Relaxed structures: IrGe on In2AsP(001)

The contact is strained to fit the semiconductor's face, in one or more orientations, and the learned potential PET-MAD chose the terminations. DFT then relaxed each cell, with the semiconductor's middle held.

A periodic cell with two interfaces (As29Ge45In54Ir50P31), relaxed in r2SCAN:
209
Lattice="4.2473 4.2479 0 -12.742 12.7437 0 -5.3318 2.7993 41.8265" pbc="T T T"
As -2.124 4.248 1.5
As 2.124 4.248 1.5
As -6.371 8.496 1.5
As -2.124 8.496 1.5
As -10.618 12.744 1.5
As -6.371 12.744 1.5
In -2.124 2.124 3.049
In -6.371 6.372 3.049
In -2.124 6.372 3.049
In -10.618 10.62 3.049
In -6.371 10.62 3.049
In -10.618 14.868 3.049
P 0 2.124 4.501
P -4.247 6.372 4.501
P 0 6.372 4.501
P -8.495 10.62 4.501
P -4.247 10.62 4.501
P -8.495 14.868 4.501
In -4.247 4.248 5.954
In 0 4.248 5.954
In -8.495 8.496 5.954
In -4.247 8.496 5.954
In -12.742 12.744 5.954
In -8.495 12.744 5.954
As -2.124 4.248 7.501
As 2.124 4.248 7.501
As -6.371 8.496 7.501
As -2.124 8.496 7.501
As -10.618 12.744 7.501
As -6.371 12.744 7.501
In -6.354 6.401 9.027
In -10.574 14.831 9.043
In -2.133 2.163 9.074
In -2.054 6.339 9.079
In -10.556 10.646 9.056
In -6.416 10.595 9.063
P 0.023 2.06 10.457
P -4.227 6.308 10.483
P -4.253 10.678 10.471
P -8.429 14.89 10.484
P -8.496 10.595 10.607
P 0.023 6.452 10.652
In 0.812 4.18 11.631
In -3.759 8.494 11.665
In -13.247 12.722 11.915
In -7.859 12.797 11.885
In -4.982 4.341 12.039
In -8.771 8.443 12.136
As -2.025 5.877 14.035
As -7.059 11.014 14.147
As -9.539 13.46 14.088
As 0.543 3.381 14.201
As -4.524 8.454 14.19
Ge -12.963 12.708 14.592
Ge -7.937 7.709 14.663
Ge -5.373 5.068 14.761
Ge -2.825 2.469 15.049
Ge -10.476 10.096 15.043
Ir -11.329 14.315 15.631
Ir -1.244 4.189 15.703
Ir -3.694 6.696 15.679
Ir -6.269 9.259 15.733
Ir -8.813 11.75 15.738
Ir -0.826 7.1 15.759
Ir -3.318 9.752 15.768
Ir -8.469 14.797 15.775
Ir -10.854 17.243 15.814
Ir -5.844 12.113 15.905
Ge -11.066 12.143 16.849
Ge -13.501 14.665 16.85
Ge -3.46 4.5 16.872
Ge -5.936 7.051 16.85
Ge -8.449 9.504 16.906
Ge 0.015 5.332 17.584
Ge -2.566 7.887 17.576
Ge -7.613 12.962 17.613
Ge -10.172 15.488 17.589
Ge -5.075 10.396 17.651
Ir -1.621 3.694 18.539
Ir -4.194 6.257 18.57
Ir -0.363 7.535 18.629
Ir -6.699 8.778 18.631
Ir -2.871 10.083 18.64
Ir -9.249 11.33 18.581
Ir -11.786 13.872 18.567
Ir -7.968 15.169 18.635
Ir -10.503 17.709 18.611
Ir -5.4 12.611 18.723
Ge -1.983 5.9 19.633
Ge -12.16 16.088 19.625
Ge -4.494 8.448 19.69
Ge -7.056 10.987 19.699
Ge -9.578 13.524 19.663
Ge -2.821 2.503 20.356
Ge -5.362 5.062 20.408
Ge -10.431 10.145 20.419
Ge -12.999 12.674 20.391
Ge -7.898 7.595 20.457
Ir -1.198 4.142 21.357
Ir -3.731 6.674 21.412
Ir -0.772 7.099 21.437
Ir -8.815 11.769 21.447
Ir -11.363 14.303 21.366
Ir -10.965 17.293 21.412
Ir -6.28 9.221 21.459
Ir -3.313 9.643 21.476
Ir -5.862 12.189 21.521
Ir -8.386 14.727 21.451
Ge -3.392 4.467 22.447
Ge -13.562 14.683 22.393
Ge -5.922 7.013 22.506
Ge -8.479 9.567 22.518
Ge -11.018 12.121 22.474
Ge -10.197 15.495 23.148
Ge 0.021 5.354 23.155
Ge -2.548 7.866 23.211
Ge -5.088 10.383 23.251
Ge -7.587 12.973 23.253
Ir -1.576 3.706 24.169
Ir -14.741 13.46 24.2
Ir -11.812 13.907 24.214
Ir -4.602 3.318 24.282
Ir -7.105 5.838 24.316
Ir -4.142 6.196 24.267
Ir -6.737 8.763 24.33
Ir -12.256 10.96 24.258
Ir -9.228 11.344 24.299
Ir -9.593 8.308 24.362
Ge -4.498 8.42 25.145
Ge -1.904 5.895 25.221
Ge -9.614 13.567 25.245
Ge -12.127 16.119 25.229
Ge -7.031 10.989 25.297
Ge -2.787 2.447 25.81
Ge -10.517 10.08 25.896
Ge -13.129 12.696 25.92
Ge -5.455 5 26.09
Ge -7.873 7.51 26.182
Ir -1.236 4.032 27.073
Ir -3.64 6.459 27.081
Ir -3.53 9.407 27.113
Ir -11.519 14.272 27.099
Ir -8.394 14.779 27.127
Ir -0.578 6.898 27.165
Ir -8.974 11.783 27.211
Ir -5.984 12.28 27.223
Ir -11.08 17.393 27.172
Ir -6.533 9.395 27.266
P -11.145 12.182 27.737
P -3.378 4.347 27.784
P -13.633 14.613 27.951
P -5.049 7.935 28.087
P -8.672 9.57 28.073
P -7.68 13.106 28.608
P -12.788 17.943 28.7
In -2.046 8.031 29.146
In -10.149 15.576 29.121
In -5.461 10.851 29.464
In -5.481 6.405 30.133
In -9.476 11.004 30.098
In -13.807 15.695 30.293
As -11.913 11.3 31.099
As -3.494 2.862 31.178
As -7.743 7.009 31.29
As -3.199 6.971 31.325
As -7.275 11.29 31.423
As -11.474 15.57 31.431
In -11.688 13.306 32.841
In -7.457 13.535 32.849
In -3.181 4.83 32.887
In -7.466 9.128 32.893
In -3.251 9.115 32.859
In -11.684 17.816 32.851
P -5.332 4.923 34.326
P -9.579 9.171 34.326
P -5.332 9.171 34.326
P -13.826 13.419 34.326
P -9.579 13.419 34.326
P -13.826 17.667 34.326
In -5.332 7.047 35.779
In -1.084 7.047 35.779
In -9.579 11.295 35.779
In -5.332 11.295 35.779
In -13.826 15.543 35.779
In -9.579 15.543 35.779
As -7.455 7.047 37.326
As -3.208 7.047 37.326
As -11.703 11.295 37.326
As -7.455 11.295 37.326
As -15.95 15.543 37.326
As -11.703 15.543 37.326
In -3.208 4.923 38.874
In -7.455 9.171 38.874
In -3.208 9.171 38.874
In -11.703 13.419 38.874
In -7.455 13.419 38.874
In -11.703 17.667 38.874
P -5.332 4.923 40.327
P -9.579 9.171 40.327
P -5.332 9.171 40.327
P -13.826 13.419 40.327
P -9.579 13.419 40.327
P -13.826 17.667 40.327
In -5.332 7.047 41.78
In -1.084 7.047 41.78
In -9.579 11.295 41.78
In -5.332 11.295 41.78
In -13.826 15.543 41.78
In -9.579 15.543 41.78

A periodic cell with two interfaces (As30Ge59In56Ir60P31), relaxed in r2SCAN:
236
Lattice="8.4947 4.2479 0 -8.4947 8.4958 0 -1.1281 2.8765 46.0762" pbc="T T T"
As -2.124 4.248 1.5
As 2.124 4.248 1.5
As 6.371 4.248 1.5
As -6.371 8.496 1.5
As -2.124 8.496 1.5
As 2.124 8.496 1.5
In 2.124 2.124 3.049
In -2.124 6.372 3.049
In 2.124 6.372 3.049
In 6.371 6.372 3.049
In -2.124 10.62 3.049
In 2.124 10.62 3.049
P 0 2.124 4.501
P -4.247 6.372 4.501
P 0 6.372 4.501
P 4.247 6.372 4.501
P -4.247 10.62 4.501
P 0 10.62 4.501
In 0 4.248 5.954
In 4.247 4.248 5.954
In -4.247 8.496 5.954
In 0 8.496 5.954
In 4.247 8.496 5.954
In 0 12.744 5.954
As -2.124 4.248 7.501
As 2.124 4.248 7.501
As 6.371 4.248 7.501
As -6.371 8.496 7.501
As -2.124 8.496 7.501
As 2.124 8.496 7.501
In -2.144 6.358 9.012
In 6.477 6.386 9.049
In 2.036 10.621 9.027
In 2.081 2.132 9.083
In 2.137 6.361 9.053
In -2.132 10.628 9.097
P -0.033 6.178 10.429
P -4.309 6.376 10.396
P 4.349 6.457 10.435
P -4.306 10.712 10.527
P 0.007 10.697 10.596
P 0.003 2.191 10.666
In -0.047 8.381 11.681
In -4.303 8.498 11.82
In 4.411 8.555 11.934
In 4.416 4.417 11.975
In -0.089 12.877 12.228
In -0.069 4.23 12.334
As 2.115 7.696 13.105
As -2.125 7.989 13.223
As 2.252 5.242 13.352
As -2.215 11.916 13.485
As -6.268 8.39 13.599
In -2.307 5.344 13.877
Ge 0.046 2.474 15.145
As 5.085 7.139 15.243
Ge -1.768 9.034 15.334
Ge -5.308 9.863 15.349
Ge 1.755 8.205 15.43
Ge 2.58 5.003 15.808
Ge 0.956 11.803 15.86
Ge -2.54 12.451 15.855
Ge -0.67 5.716 16.019
Ge -4.338 6.57 16.128
Ir -2.853 4.798 16.763
Ir 6.71 6.247 16.815
Ir 3.782 3.183 16.867
Ir -0.177 7.939 16.902
Ir -3.655 8.771 16.878
Ir -1.038 10.756 16.887
Ir 0.671 3.997 16.986
Ir 3.326 7.103 16.957
Ir -7.164 9.734 16.974
Ir 2.088 9.997 16.994
Ge 4.623 5.296 18.018
Ge -2.215 7.043 17.991
Ge -0.582 12.921 18.035
Ge 1.21 6.216 18.085
Ge -5.75 7.998 18.107
Ge -1.338 3.611 18.618
Ge -3.053 10.466 18.58
Ge 3.753 8.83 18.712
Ge 2.002 2.839 18.825
Ge 0.28 9.566 18.768
Ir -2.62 5.363 19.718
Ir 6.484 5.668 19.736
Ir -3.742 8.248 19.721
Ir 4.12 3.635 19.769
Ir 3.085 6.548 19.772
Ir -0.365 7.401 19.794
Ir -7.245 9.114 19.835
Ir 2.309 10.5 19.819
Ir -1.074 11.321 19.808
Ir 0.564 4.596 19.862
Ge 5.124 7.451 20.802
Ge -1.728 9.146 20.834
Ge -0.04 2.375 20.906
Ge 1.695 8.251 20.867
Ge -5.134 9.937 20.852
Ge -4.251 6.579 21.449
Ge 2.551 4.876 21.496
Ge -2.578 12.529 21.538
Ge -0.894 5.74 21.596
Ge 0.833 11.651 21.587
Ir 0.529 4.021 22.643
Ir -2.963 4.871 22.602
Ir 6.535 6.25 22.563
Ir 3.286 7.047 22.584
Ir -0.271 7.954 22.602
Ir -3.552 8.749 22.565
Ir -7.012 9.623 22.622
Ir 2.245 9.913 22.631
Ir -1.234 10.805 22.622
Ir -4.623 11.636 22.612
Ge 1.181 6.244 23.626
Ge -2.245 7.031 23.738
Ge -5.619 7.906 23.659
Ge -0.571 12.998 23.66
Ge 4.546 5.328 23.751
Ge -1.404 3.647 24.327
Ge 0.314 9.601 24.344
Ge 2.008 2.824 24.364
Ge 3.72 8.736 24.379
Ge -3.086 10.421 24.35
Ir 0.612 4.557 25.429
Ir 6.462 5.686 25.386
Ir 2.964 6.572 25.437
Ir -0.275 7.383 25.439
Ir -3.8 8.239 25.412
Ir -7.149 9.101 25.401
Ir 2.348 10.485 25.437
Ir -1.045 11.318 25.448
Ir -2.722 5.361 25.461
Ir -4.428 12.139 25.453
Ge 0.015 2.366 26.441
Ge 5.053 7.368 26.516
Ge -1.702 9.094 26.451
Ge -5.147 9.949 26.535
Ge 1.675 8.333 26.559
Ge 2.5 4.914 27.168
Ge -0.865 5.761 27.206
Ge -4.297 6.554 27.188
Ge 0.858 11.703 27.161
Ge -2.536 12.491 27.186
Ir 6.719 6.187 28.148
Ir -2.912 4.826 28.246
Ir -3.56 8.742 28.212
Ir -4.65 11.664 28.234
Ir 0.484 3.999 28.266
Ir 3.144 7.123 28.31
Ir -0.254 7.967 28.341
Ir -7.083 9.666 28.25
Ir 2.152 9.964 28.321
Ir -1.143 10.748 28.274
Ge 4.608 5.404 29.234
Ge 1.082 6.196 29.288
Ge -5.659 7.925 29.31
Ge -2.27 7.036 29.356
Ge -0.522 12.904 29.369
Ge -3.1 10.462 29.823
Ge -1.451 3.573 29.92
Ge -6.443 11.429 29.938
Ge 3.827 8.789 30.01
Ge 0.247 9.684 30.053
Ir 6.532 5.637 30.992
Ir 2.917 6.567 31.114
Ir -6.977 9.326 31.135
Ir -4.205 12.253 31.133
Ir 0.514 4.587 31.166
Ir -2.532 5.405 31.158
Ir -3.818 8.434 31.162
Ir 2.323 10.346 31.163
Ir -0.358 7.42 31.325
Ir -1.283 11.291 31.292
P 1.697 8.267 31.841
P -1.79 9.084 32.01
P -8.546 10.818 31.964
P -5.041 10.139 32.063
P 2.528 4.716 32.373
In 5.02 7.411 32.48
P -2.579 12.805 32.724
P -0.894 5.47 32.767
In -4.191 6.578 33.039
In 1.175 11.853 33.047
In -1.373 10.661 34.178
In -0.853 3.029 34.336
In -5.448 11.379 34.262
In -0.861 7.562 34.389
As 5.171 7.129 35.29
As 1.495 7.199 35.423
As -3.256 7.076 35.471
As 0.91 11.318 35.557
As -3.322 11.318 35.73
As -7.389 11.444 35.943
In -3.239 4.93 37.028
In 1.029 9.114 37.117
In -3.236 13.588 37.069
In 0.995 5.284 37.158
In -7.528 9.156 37.166
In -3.291 9.15 37.157
P -1.128 5.001 38.575
P 3.119 5.001 38.575
P -5.375 9.248 38.575
P -1.128 9.248 38.575
P 3.119 9.248 38.575
P -1.128 13.496 38.575
In -1.128 2.877 40.028
In -5.375 7.124 40.028
In -1.128 7.124 40.028
In 3.119 7.124 40.028
In -5.375 11.372 40.028
In -1.128 11.372 40.028
As -3.252 7.124 41.576
As 0.996 7.124 41.576
As 5.243 7.124 41.576
As -7.499 11.372 41.576
As -3.252 11.372 41.576
As 0.996 11.372 41.576
In -3.252 5.001 43.124
In 0.996 5.001 43.124
In -7.499 9.248 43.124
In -3.252 9.248 43.124
In 0.996 9.248 43.124
In -3.252 13.496 43.124
P -1.128 5.001 44.576
P 3.119 5.001 44.576
P -5.375 9.248 44.576
P -1.128 9.248 44.576
P 3.119 9.248 44.576
P -1.128 13.496 44.576
In -1.128 2.877 46.029
In -5.375 7.124 46.029
In -1.128 7.124 46.029
In 3.119 7.124 46.029
In -5.375 11.372 46.029
In -1.128 11.372 46.029

A periodic cell with two interfaces (As25Ge40In46Ir47P27), relaxed in r2SCAN:
185
Lattice="-8.4947 4.2479 0 -4.2473 -8.4958 0 -3.4778 -0.077 43.4659" pbc="T T T"
As -10.618 -4.248 1.5
As -6.371 -4.248 1.5
As -10.618 0 1.5
As -6.371 0 1.5
As -2.124 0 1.5
In -6.371 -6.372 3.048
In -10.618 -2.124 3.048
In -6.371 -2.124 3.048
In -2.124 -2.124 3.048
In -6.371 2.124 3.048
P -8.495 -6.372 4.501
P -4.247 -6.372 4.501
P -8.495 -2.124 4.501
P -4.247 -2.124 4.501
P -8.495 2.124 4.501
In -12.742 -4.248 5.954
In -8.495 -4.248 5.954
In -4.247 -4.248 5.954
In -8.495 0 5.954
In -4.247 0 5.954
As -10.618 -4.248 7.501
As -6.371 -4.248 7.501
As -10.618 0 7.501
As -6.371 0 7.501
As -2.124 0 7.501
In -6.317 2.094 8.947
In -10.572 -2.1 9.021
In -6.205 -6.384 9.059
In -2.256 -2.091 9.131
In -6.389 -2.117 9.175
P -8.449 2.016 10.323
P -8.47 -6.405 10.357
P -4.103 -6.162 10.537
P -8.547 -1.901 10.589
P -4.313 -1.797 10.791
In -12.348 -4.232 11.399
In -8.752 -4.237 11.608
In -8.552 0.406 12.304
In -4.605 0.487 12.378
As -6.376 -5.546 12.711
In -3.872 -3.146 12.931
As -1.679 -0.545 12.977
As -10.453 -5.33 13.462
As -7.368 -2.356 13.484
As -11.471 -2.007 13.596
Ir -12.403 -4.142 14.299
Ir -6.699 0.81 14.321
Ir -6.855 -7.279 14.391
Ir -7.943 -4.575 14.44
Ir -9.984 1.717 14.361
Ir -4.883 -5.068 14.5
Ir -9.245 -1.135 14.506
P -5.555 -1.255 14.688
Ge -3.219 -1.035 15.399
Ge -8.957 -6.67 15.528
Ge -11.249 -0.007 15.587
Ge -9.81 -3.279 15.706
Ge -8.372 2.461 16.078
Ge -5.117 -7.028 16.214
Ge -6.35 -3.872 16.254
Ge -7.648 -0.581 16.282
Ir -5.625 -1.676 16.991
Ir -11.678 -4.009 17.152
Ir -6.474 1.373 17.205
Ir -4.357 -4.925 17.305
Ir -8.529 -4.782 17.258
Ir -9.809 -1.276 17.323
Ir -3.189 0.709 17.256
Ir -10.727 1.808 17.274
Ge -9.728 3.84 18.312
Ge -6.536 -5.747 18.366
Ge -7.859 -2.582 18.352
Ge -8.8 0.716 18.439
Ge -4.018 -2.987 18.923
Ge -5.002 0.107 18.897
Ge -10.303 -5.251 18.952
Ge -11.45 -2.022 19.009
Ir -5.981 -1.903 19.933
Ir -6.996 -7.659 20.049
Ir -12.234 -4.133 19.984
Ir -6.965 1.185 20.023
Ir -4.868 -5.059 20.056
Ir -8.065 -4.551 20.069
Ir -9.167 -1.223 20.09
Ir -10.255 2.057 20.078
Ge -8.989 -6.569 21.14
Ge -9.986 -3.339 21.114
Ge -3.739 -1.169 21.149
Ge -11.099 -0.067 21.122
Ge -5.233 -7.019 21.7
Ge -6.341 -3.85 21.707
Ge -8.466 2.538 21.747
Ge -7.391 -0.678 21.764
Ir -4.359 -4.93 22.823
Ir -11.789 -3.889 22.776
Ir -5.452 -1.845 22.789
Ir -9.628 -1.429 22.842
Ir -6.535 1.414 22.803
Ir -7.558 -7.787 22.855
Ir -8.543 -4.674 22.886
Ir -10.728 1.865 22.866
Ge -6.57 -5.721 23.898
Ge -7.697 -2.595 23.894
Ge -8.812 0.666 23.89
Ge -9.825 3.887 23.952
Ge -10.358 -5.159 24.472
Ge -3.905 -3.062 24.532
Ge -11.398 -2.008 24.46
Ge -5.129 0.097 24.535
Ir -7.117 -7.525 25.614
Ir -4.829 -5.154 25.619
Ir -12.288 -4.031 25.603
Ir -5.893 -2.079 25.557
Ir -9.129 -1.315 25.601
Ir -7.09 1.362 25.577
Ir -8.09 -4.499 25.748
Ir -10.198 1.977 25.695
Ge -11.067 -0.173 26.608
Ge -9.126 -6.512 26.676
Ge -10.024 -3.332 26.678
Ge -3.667 -1.117 26.749
Ge -7.338 -0.671 27.037
Ge -6.177 -3.844 27.331
Ge -13.86 -2.843 27.254
Ge -8.348 2.634 27.377
Ir -7.614 -7.454 28.424
Ir -10.505 1.609 28.408
Ir -11.794 -3.659 28.478
Ir -5.568 -1.657 28.469
Ir -9.635 -1.46 28.481
Ir -12.771 -0.943 28.462
Ir -6.548 1.169 28.491
Ir -8.289 -4.506 28.732
P -8.708 0.54 29.272
P -7.667 -2.347 29.407
P -6.447 -5.762 29.454
P -10.451 -5.307 29.466
P -4.009 -3.056 29.497
In -14.305 -4.661 29.735
P -11.31 -1.925 30.015
In -4.834 0.11 30.403
In -7.754 -4.244 31.377
In -11.772 -4.217 31.484
In -7.931 -0.523 31.523
In -12.088 0.058 31.688
As -14.176 -4.349 32.657
As -5.655 -0.103 32.88
As -5.75 -4.361 33.061
As -9.736 -4.289 33.075
As -9.931 -0.034 33.115
In -9.856 -6.495 34.508
In -14.104 -2.338 34.457
In -5.595 -2.191 34.524
In -9.818 2.199 34.476
In -9.857 -2.17 34.595
P -7.725 -6.449 35.965
P -11.973 -2.201 35.965
P -7.725 -2.201 35.965
P -11.973 2.047 35.965
P -7.725 2.047 35.965
In -11.973 -4.325 37.418
In -7.725 -4.325 37.418
In -11.973 -0.077 37.418
In -7.725 -0.077 37.418
In -3.478 -0.077 37.418
As -14.096 -4.325 38.965
As -9.849 -4.325 38.965
As -5.601 -4.325 38.965
As -9.849 -0.077 38.965
As -5.602 -0.077 38.965
In -9.849 -6.449 40.514
In -14.096 -2.201 40.514
In -9.849 -2.201 40.514
In -5.602 -2.201 40.514
In -9.849 2.047 40.514
P -7.725 -6.449 41.966
P -11.973 -2.201 41.966
P -7.725 -2.201 41.966
P -11.973 2.047 41.966
P -7.725 2.047 41.966
In -11.973 -4.325 43.419
In -7.725 -4.325 43.419
In -11.973 -0.077 43.419
In -7.725 -0.077 43.419
In -3.478 -0.077 43.419

A periodic cell with two interfaces (As25Ge35In50Ir32P24), relaxed in r2SCAN:
166
Lattice="-8.4947 4.2479 0 -4.2473 -8.4958 0 3.6434 2.1614 42.256" pbc="T T T"
As -10.618 -4.248 1.5
As -6.371 -4.248 1.5
As -2.124 -4.248 1.5
As -6.371 0 1.5
As -2.124 0 1.5
In -6.371 -6.372 3.049
In -10.618 -2.124 3.049
In -6.371 -2.124 3.049
In -2.124 -2.124 3.049
In -6.371 2.124 3.049
P -4.247 -6.372 4.501
P -8.495 -2.124 4.501
P -4.247 -2.124 4.501
P -8.495 2.124 4.501
P -4.247 2.124 4.501
In -8.495 -4.248 5.954
In -4.247 -4.248 5.954
In -8.495 0 5.954
In -4.247 0 5.954
In 0 0 5.954
As -10.618 -4.248 7.501
As -6.371 -4.248 7.501
As -2.124 -4.248 7.501
As -6.371 0 7.501
As -2.124 0 7.501
In -6.413 -6.373 9.041
In -10.611 -2.121 9.038
In -6.366 -2.123 9.029
In -2.114 -2.12 9.078
In -6.381 2.126 9.051
P -4.265 -6.429 10.449
P -4.274 -2.158 10.504
P -8.48 -2.047 10.477
P -8.469 2.176 10.549
P -4.274 2.169 10.515
In -4.312 -4.348 11.892
In -8.553 -4.143 11.928
In -4.275 0.002 11.91
In -8.488 0.049 11.987
In 0.036 0.052 12.044
As -2.195 -4.261 13.438
As -6.434 -4.389 13.486
As -2.163 -0.122 13.48
As -10.564 -3.975 13.628
As -6.358 0.138 13.59
In -5.674 -2.191 14.645
In -3.009 1.901 14.911
In -2.35 -2.239 15.111
In -5.844 2.4 15.143
In -9.984 -1.814 15.229
Ge -8.546 1.577 16.578
Ge -5.707 -4.763 16.88
Ir -4.485 -2.679 17.024
Ge -0.007 0.737 17.03
Ge -6.472 -1.07 17.128
Ir -8.892 -0.876 17.495
Ir -2.314 1.417 17.496
Ir -6.876 3.256 17.517
Ge -2.578 -1.102 17.849
Ge -9.092 -3.404 17.914
Ge -4.732 2.118 18.148
Ge -2.691 -4.107 18.181
Ir -2.77 -6.681 18.657
Ir -4.799 -0.366 18.735
Ir -7.079 -4.544 18.846
Ir -0.684 -2.44 18.935
Ge -7.548 -0.117 19.468
Ge -1.005 1.966 19.463
Ge -5.615 -2.624 19.575
Ge 0.66 -0.405 19.761
Ir -8.379 -2.358 20.172
Ir -1.925 -0.203 20.209
Ir -6.18 1.773 20.221
Ir -4.05 -4.604 20.287
Ge -2.163 -2.936 20.802
Ge -4.317 3.47 20.778
Ge -4.131 0.543 21.03
Ge -2.088 -5.922 21.082
Ir -4.317 -2.07 21.642
Ir -2.267 2.315 21.624
Ir -8.656 0.116 21.729
Ir -6.454 4.223 21.765
Ge -6.882 -1.86 22.094
Ge -0.598 0.263 22.246
Ge -5.221 -4.253 22.502
Ge -7.434 2.098 22.54
Ir -5.666 0.155 22.909
Ir -7.788 -3.986 22.973
Ir -3.54 -6.283 23.099
Ir -1.468 -1.93 23.14
Ge -1.694 -4.561 23.587
Ge -3.743 1.887 23.572
Ge -9.935 -3.184 23.908
Ge -3.644 -1.001 23.936
Ir -8.076 -1.504 24.395
Ir -5.906 2.669 24.398
Ir -3.855 -3.714 24.482
Ir -1.77 0.695 24.468
Ge -6.395 -3.556 24.967
Ge -0.174 -1.186 25.141
Ge -6.802 0.47 25.175
Ge -0.54 2.621 25.421
Ir -0.956 -3.474 25.737
Ir 1.218 0.719 25.709
Ir -5.181 -1.508 25.774
Ir -3.032 2.797 26.022
Ge -9.435 -1.551 26.472
Ge -3.118 0.261 26.61
Ge -5.376 3.602 26.656
Ge -3.159 -2.652 26.764
Ir -3.186 -5.125 27.071
Ir -7.603 -2.963 27.088
Ir -5.464 1.141 27.17
Ir -1.257 -1.24 27.498
Ge -7.893 1.34 27.586
Ge -6.031 -1.216 28.03
Ge 1.327 1.153 28.143
P -2.48 3.618 28.108
P -4.661 -4.588 28.781
P -4.933 4.976 28.886
P -0.481 0.113 29.165
In -4.771 2.299 29.608
In -0.558 -2.408 30.195
In -4.853 -2.294 30.161
In -9.048 -1.313 30.301
In -0.707 2.179 30.657
As -6.798 2.159 31.577
As -2.724 -2.101 31.7
As -6.943 -2.076 31.78
As -3.023 2.164 31.753
As 1.603 2.192 31.851
In -2.741 -4.18 33.342
In -2.743 0.036 33.287
In 1.543 -0.035 33.257
In -6.928 0.094 33.266
In -2.764 4.291 33.31
P -4.851 -4.21 34.755
P -0.604 -4.21 34.755
P -4.851 0.037 34.755
P -0.604 0.037 34.755
P -4.851 4.285 34.755
In -9.099 -2.086 36.208
In -4.851 -2.086 36.208
In -0.604 -2.086 36.208
In -4.851 2.161 36.208
In -0.604 2.161 36.208
As -6.975 -2.086 37.755
As -2.728 -2.086 37.755
As -6.975 2.161 37.755
As -2.728 2.161 37.755
As 1.52 2.161 37.755
In -2.728 -4.21 39.304
In -6.975 0.037 39.304
In -2.728 0.037 39.304
In 1.52 0.037 39.304
In -2.728 4.285 39.304
P -4.851 -4.21 40.756
P -0.604 -4.21 40.756
P -4.851 0.037 40.756
P -0.604 0.037 40.756
P -4.851 4.285 40.756
In -9.099 -2.086 42.209
In -4.851 -2.086 42.209
In -0.604 -2.086 42.209
In -4.851 2.161 42.209
In -0.604 2.161 42.209
